Relaxed surfaces of Zr2InN (P63/mmc)

Miller indices refer to the conventional cell with roughly a = 3.3 Å, c = 14.9 Å. A slab's termination, or an adsorbate's site, needn't be the most stable one. Unless it was free, the lattice is the bulk crystal's, which may come from another functional.

A (0001) slab with F added as an adsorbate (FIn8N8Zr16), relaxed in r2SCAN with the first 16 atoms held:
33
Lattice="6.5793 0 0 -3.2897 5.6979 0 0 0 27.4383" pbc="T T F"
In 0 1.899 6.211
In 3.29 1.899 6.211
In -1.645 4.748 6.211
In 1.645 4.748 6.211
Zr 1.645 0.95 8.715
Zr 4.934 0.95 8.715
Zr 0 3.799 8.715
Zr 3.29 3.799 8.715
N 0 0 9.979
N 3.29 0 9.979
N -1.645 2.849 9.979
N 1.645 2.849 9.979
Zr 0 1.899 11.231
Zr 3.29 1.899 11.231
Zr -1.645 4.748 11.231
Zr 1.645 4.748 11.231
In 1.647 0.948 13.702
In 4.932 0.948 13.702
In 0 3.801 13.702
In 3.29 3.799 13.698
Zr 0 1.899 16.176
Zr 3.29 1.894 16.187
Zr -1.64 4.751 16.187
Zr 1.64 4.751 16.187
N 0 0.02 17.439
N 3.29 0 17.389
N -1.628 2.839 17.439
N 1.628 2.839 17.439
Zr 3.29 3.799 18.613
Zr 1.673 0.933 18.658
Zr 4.906 0.933 18.658
Zr 0 3.831 18.658
F 0 1.899 19.865

A (0001) slab with F added as an adsorbate (FIn8N8Zr16), relaxed in r2SCAN with the first 16 atoms held:
33
Lattice="6.5793 0 0 -3.2897 5.6979 0 0 0 27.4383" pbc="T T F"
In 0 1.899 6.211
In 3.29 1.899 6.211
In -1.645 4.748 6.211
In 1.645 4.748 6.211
Zr 1.645 0.95 8.715
Zr 4.934 0.95 8.715
Zr 0 3.799 8.715
Zr 3.29 3.799 8.715
N 0 0 9.979
N 3.29 0 9.979
N -1.645 2.849 9.979
N 1.645 2.849 9.979
Zr 0 1.899 11.231
Zr 3.29 1.899 11.231
Zr -1.645 4.748 11.231
Zr 1.645 4.748 11.231
In 1.645 0.95 13.699
In 4.934 0.95 13.699
In 0 3.799 13.691
In 3.29 3.798 13.699
Zr 0 1.904 16.172
Zr 3.29 1.899 16.193
Zr -1.64 4.746 16.172
Zr 1.64 4.746 16.172
N 0 0 17.343
N 3.29 0.021 17.398
N 1.663 2.838 17.398
N 4.916 2.838 17.398
Zr 0 3.799 18.594
Zr 1.62 0.935 18.676
Zr 4.96 0.935 18.676
Zr 3.29 3.828 18.676
F 0 0 19.971
